Relaxed crystal structures

Zn3BN3 (P4/mmm), relaxed in r2SCAN:
{"group": "P4/mmm", "cell": {"a": 3.033, "c": 7.887}, "sites": [["Zn", "1a", 0, 0, 0], ["Zn", "2h", 0.5, 0.5, 0.2534], ["B", "1b", 0, 0, 0.5], ["N", "1c", 0.5, 0.5, 0], ["N", "2g", 0, 0, 0.3297]]}

Ga4BN5 (P-4m2), relaxed in r2SCAN:
{"group": "P-4m2", "cell": {"a": 3.198, "c": 11.457}, "sites": [["B", "1a", 0, 0, 0], ["N", "2e", 0, 0, 0.1157], ["Ga", "2g", 0, 0.5, 0.2072], ["N", "2f", 0.5, 0.5, 0.3048], ["Ga", "2g", 0, 0.5, 0.5975], ["N", "1d", 0, 0, 0.5]]}

Zn3BN3 (R3c), relaxed in r2SCAN:
{"group": "R3c", "cell": {"a": 5.516, "c": 16.822}, "sites": [["B", "6a", 0, 0, 0], ["N", "18b", 0.2593, -0.0162, -0.0018], ["Zn", "18b", 0.601, 1.0123, 0.0461]]}

Sn3BN3 (P63/m), relaxed in r2SCAN:
{"group": "P6_3/m", "cell": {"a": 9.002, "c": 3.424}, "sites": [["B", "2c", "1/3", "2/3", 0.25], ["N", "6h", 0.443, 0.5896, 0.25], ["Sn", "6h", 0.3684, 0.3178, 0.25]]}

Zn9B2N8 (P213), relaxed in r2SCAN:
{"group": "P2_13", "cell": {"a": 9.298}, "sites": [["B", "4a", 0.0556, 0.0556, 0.0556], ["B", "4a", 0.4263, 0.4263, 0.4263], ["N", "4a", 0.2348, 0.2348, 0.2348], ["N", "4a", 0.6991, 0.6991, 0.6991], ["N", "12b", 0.188, -0.0145, -0.0015], ["N", "12b", 0.298, 0.4556, 0.5193], ["Zn", "12b", 0.0826, 0.857, 0.8421], ["Zn", "12b", 0.472, 0.6923, 0.674], ["Zn", "12b", 0.7012, 0.3605, 0.3759]]}
